Relaxed surfaces of Sb2O3 (Fd-3m)

Miller indices refer to the conventional cell with roughly a = 11.2 Å. A slab's termination, or an adsorbate's site, needn't be the most stable one. Unless it was free, the lattice is the bulk crystal's, which may come from another functional.

A (111) slab (24 O and 16 Sb atoms), relaxed in r2SCAN:
40
Lattice="7.9898 0 0 -3.9949 6.9194 0 0 0 24.8386" pbc="T T F"
O 2.538 1.465 7.15
O 5.452 1.465 7.15
O 3.995 3.989 7.15
Sb 3.995 0.228 7.623
Sb 2.195 3.346 7.623
Sb 5.795 3.346 7.623
Sb 0 0 7.732
O 0 1.699 8.764
O -2.524 6.07 8.764
O 2.524 6.07 8.764
O 3.995 0.6 9.565
O 2.517 3.16 9.565
O 5.473 3.16 9.565
Sb 3.995 2.306 10.579
Sb 0 2.092 10.706
Sb -2.183 5.873 10.706
Sb 2.183 5.873 10.706
O 1.472 0.85 11.171
O 6.517 0.85 11.171
O 3.995 5.219 11.171
O 0 1.7 13.668
O -2.522 6.069 13.668
O 2.522 6.069 13.668
Sb 1.812 1.046 14.133
Sb 6.178 1.046 14.133
Sb 3.995 4.828 14.133
Sb 0 4.613 14.26
O -1.478 3.759 15.274
O 1.478 3.759 15.274
O 0 6.32 15.274
O 1.471 0.849 16.075
O 6.518 0.849 16.075
O 3.995 5.22 16.075
Sb 0 0 17.107
Sb -1.8 3.574 17.215
Sb 1.8 3.574 17.215
Sb 0 6.691 17.215
O 0 2.93 17.689
O -1.457 5.454 17.689
O 1.457 5.454 17.689

A (331) slab (48 O and 32 Sb atoms), relaxed in r2SCAN:
80
Lattice="7.9898 0 0 3.9949 17.4134 0 0 0 25.6453" pbc="T T F"
Sb 3.995 7.322 7.222
Sb 7.99 7.512 7.179
O 6.534 8.846 7.213
O 9.445 8.846 7.213
O 2.54 6.135 7.834
O 5.45 6.135 7.834
O 7.99 11.192 8.157
Sb 6.192 10.416 8.351
Sb 9.788 10.416 8.351
O 3.995 8.508 8.809
O 7.99 7.136 9.123
Sb 2.196 5.217 9.541
Sb 5.794 5.217 9.541
O 3.995 4.432 9.705
Sb 7.99 13.685 9.815
Sb 3.995 13.912 9.8
O 5.452 15.238 9.811
O 10.528 15.238 9.811
O 6.511 9.515 10.083
O 9.468 9.515 10.083
O 6.518 12.506 10.445
O 9.461 12.506 10.445
O 7.99 0.173 10.735
O 2.516 6.783 10.707
O 5.474 6.783 10.707
Sb 7.99 8.344 10.701
Sb 3.995 8.106 10.754
Sb 5.797 16.811 10.942
Sb 10.182 16.811 10.942
O 7.99 14.858 11.418
O 3.995 13.551 11.742
Sb 6.176 11.587 12.165
Sb 9.803 11.587 12.165
Sb 7.99 2.649 12.327
Sb 3.995 2.929 12.277
O 2.521 4.254 12.323
O 5.468 4.254 12.323
O 7.99 10.803 12.345
O 5.473 15.928 12.682
O 10.506 15.928 12.682
O 1.479 1.485 12.963
O 6.511 1.485 12.963
O 3.995 6.61 13.3
O 6.516 13.16 13.322
O 9.463 13.16 13.322
Sb 3.995 14.765 13.318
Sb 7.99 14.484 13.368
Sb 2.181 5.827 13.481
Sb 5.808 5.827 13.481
O 7.99 3.862 13.903
O 3.995 2.555 14.227
Sb 1.802 0.602 14.703
Sb 6.187 0.602 14.703
Sb 3.995 9.07 14.945
Sb 7.99 9.307 14.891
O 6.511 10.631 14.938
O 9.469 10.631 14.938
O 3.995 17.24 14.91
O 2.523 4.908 15.2
O 5.466 4.908 15.2
O 2.517 7.898 15.562
O 5.473 7.898 15.562
O 1.457 2.175 15.834
O 6.533 2.175 15.834
Sb 7.99 3.501 15.846
Sb 3.995 3.728 15.831
O 7.99 12.982 15.941
Sb 6.191 12.196 16.104
Sb 9.789 12.196 16.104
O 3.995 10.278 16.522
O 7.99 8.906 16.837
Sb 2.197 6.997 17.295
Sb 5.793 6.997 17.295
O 3.995 6.221 17.488
O 6.535 11.279 17.812
O 9.444 11.279 17.812
O 2.539 8.567 18.433
O 5.45 8.567 18.433
Sb 7.99 10.091 18.423
Sb 3.995 9.901 18.466

A (110) slab (36 O and 24 Sb atoms), relaxed in r2SCAN:
60
Lattice="7.9898 0 0 0 11.2993 0 0 0 25.8951" pbc="T T F"
Sb 3.995 6.963 7.181
Sb 0 7.161 7.181
O 2.54 5.67 7.512
O 5.45 5.67 7.512
O 1.455 8.454 7.512
O 6.535 8.454 7.512
O 3.995 3.592 8.958
Sb 2.196 4.394 8.972
Sb 5.794 4.394 8.972
O 0 6.359 8.991
O 3.995 7.766 8.991
Sb 1.799 9.73 8.972
Sb 6.191 9.73 8.972
O 0 10.533 8.958
O 2.516 5.66 10.458
O 5.474 5.66 10.458
O 1.479 8.464 10.458
O 6.511 8.464 10.458
Sb 3.995 6.94 10.798
Sb 0 7.184 10.798
Sb 0 1.274 11.128
Sb 3.995 1.551 11.128
O 2.522 2.833 11.471
O 5.468 2.833 11.471
O 1.473 11.291 11.471
O 6.517 11.291 11.471
O 3.995 0.76 12.948
O 0 2.065 12.948
Sb 2.18 4.108 12.948
Sb 5.81 4.108 12.948
O 3.995 4.91 12.948
O 0 9.214 12.948
Sb 1.815 10.016 12.948
Sb 6.175 10.016 12.948
O 2.522 2.833 14.424
O 5.468 2.833 14.424
O 1.473 11.291 14.424
O 6.517 11.291 14.424
Sb 0 1.274 14.767
Sb 3.995 1.551 14.767
Sb 3.995 6.94 15.097
Sb 0 7.184 15.097
O 2.516 5.66 15.437
O 5.474 5.66 15.437
O 1.479 8.464 15.437
O 6.511 8.464 15.437
O 3.995 3.592 16.937
Sb 2.196 4.394 16.923
Sb 5.794 4.394 16.923
O 0 6.359 16.904
O 3.995 7.766 16.904
Sb 1.799 9.73 16.923
Sb 6.191 9.73 16.923
O 0 10.533 16.937
O 2.54 5.67 18.383
O 5.45 5.67 18.383
O 1.455 8.454 18.383
O 6.535 8.454 18.383
Sb 3.995 6.963 18.714
Sb 0 7.161 18.714

A (551) slab (84 O and 56 Sb atoms), relaxed in r2SCAN:
140
Lattice="7.9898 0 0 3.9949 28.5293 0 0 0 27.3995" pbc="T T F"
Sb 7.99 7.426 7.226
Sb 3.995 7.235 7.251
O 1.455 8.752 7.381
O 6.535 8.752 7.381
O 2.54 5.997 7.753
O 5.449 5.997 7.753
O 7.99 11.002 8.533
Sb 1.799 10.212 8.656
Sb 6.191 10.212 8.656
Sb 7.99 24.585 8.745
Sb 3.995 24.78 8.718
O 3.995 8.273 8.938
O 5.45 26.106 8.875
O 10.53 26.106 8.875
O 7.99 6.875 9.128
O 6.535 23.347 9.245
O 9.445 23.347 9.245
Sb 2.195 4.929 9.371
Sb 5.794 4.929 9.371
O 3.995 4.132 9.462
O 3.995 28.357 10.03
Sb 5.794 27.564 10.152
Sb 10.186 27.564 10.152
O 1.479 9.158 10.299
O 6.511 9.158 10.299
Sb 7.99 13.327 10.394
Sb 3.995 13.549 10.4
O 7.99 25.62 10.433
O 2.539 14.871 10.521
O 5.451 14.871 10.521
O 3.995 24.225 10.619
O 2.516 6.384 10.672
O 5.474 6.384 10.672
Sb 3.995 7.698 10.84
Sb 7.99 7.936 10.808
O 6.519 12.099 10.923
O 9.461 12.099 10.923
Sb 6.191 22.276 10.861
Sb 9.788 22.276 10.861
O 7.99 21.479 10.951
O 3.995 17.134 11.638
Sb 5.798 16.344 11.779
Sb 10.182 16.344 11.779
O 5.474 26.506 11.793
O 10.506 26.506 11.793
Sb 7.99 2.139 11.914
Sb 3.995 2.41 11.88
O 2.522 3.727 12.05
O 5.468 3.727 12.05
O 7.99 14.358 12.093
O 6.511 23.728 12.165
O 9.468 23.728 12.165
O 3.995 13.028 12.306
Sb 7.99 25.042 12.334
Sb 3.995 25.284 12.301
O 1.472 0.913 12.423
O 6.517 0.913 12.423
Sb 1.813 11.035 12.558
Sb 6.176 11.035 12.558
O 7.99 10.238 12.67
O 3.995 5.984 13.236
Sb 2.18 5.188 13.343
Sb 5.81 5.188 13.343
O 2.516 15.317 13.438
O 5.474 15.317 13.438
Sb 3.995 19.458 13.422
Sb 7.99 19.746 13.396
O 7.99 3.166 13.611
O 6.517 21.062 13.553
O 9.463 21.062 13.553
O 3.995 1.868 13.788
O 6.517 12.502 13.846
O 9.463 12.502 13.846
Sb 7.99 13.818 14.003
Sb 3.995 14.106 13.977
O 5.474 18.247 13.961
O 10.506 18.247 13.961
Sb 5.81 28.376 14.057
Sb 10.17 28.376 14.057
O 3.995 27.58 14.163
O 7.99 23.326 14.73
Sb 6.176 22.529 14.842
Sb 9.803 22.529 14.842
O 2.522 4.121 14.976
O 5.467 4.121 14.976
Sb 3.995 8.28 15.099
Sb 7.99 8.522 15.066
O 3.995 20.536 15.094
O 1.479 9.836 15.235
O 6.511 9.836 15.235
O 1.473 1.308 15.35
O 6.517 1.308 15.35
O 7.99 19.206 15.306
Sb 7.99 2.624 15.52
Sb 3.995 2.895 15.485
O 2.516 7.058 15.607
O 5.474 7.058 15.607
Sb 5.798 17.22 15.62
Sb 10.182 17.22 15.62
O 3.995 16.43 15.761
O 7.99 12.085 16.448
Sb 1.798 11.288 16.539
Sb 6.191 11.288 16.539
O 6.519 21.465 16.477
O 9.461 21.465 16.477
Sb 7.99 25.628 16.591
Sb 3.995 25.866 16.56
O 5.474 27.18 16.727
O 10.506 27.18 16.727
O 3.995 9.339 16.78
O 5.451 18.693 16.879
O 10.529 18.693 16.879
O 7.99 7.944 16.967
Sb 3.995 20.015 17
Sb 7.99 20.236 17.006
O 6.511 24.406 17.101
O 9.469 24.406 17.101
Sb 2.196 6 17.247
Sb 5.794 6 17.247
O 3.995 5.207 17.37
O 7.99 0.902 17.937
Sb 1.8 0.105 18.029
Sb 6.19 0.105 18.029
O 1.455 10.217 18.155
O 6.535 10.217 18.155
O 7.99 26.689 18.271
O 2.54 7.458 18.524
O 5.45 7.458 18.524
O 3.995 25.291 18.461
Sb 3.995 8.784 18.681
Sb 7.99 8.979 18.655
Sb 6.191 23.352 18.744
Sb 9.789 23.352 18.744
O 7.99 22.562 18.867
O 5.449 27.567 19.646
O 10.53 27.567 19.646
O 6.535 24.812 20.019
O 9.445 24.812 20.019
Sb 3.995 26.329 20.148
Sb 7.99 26.138 20.174
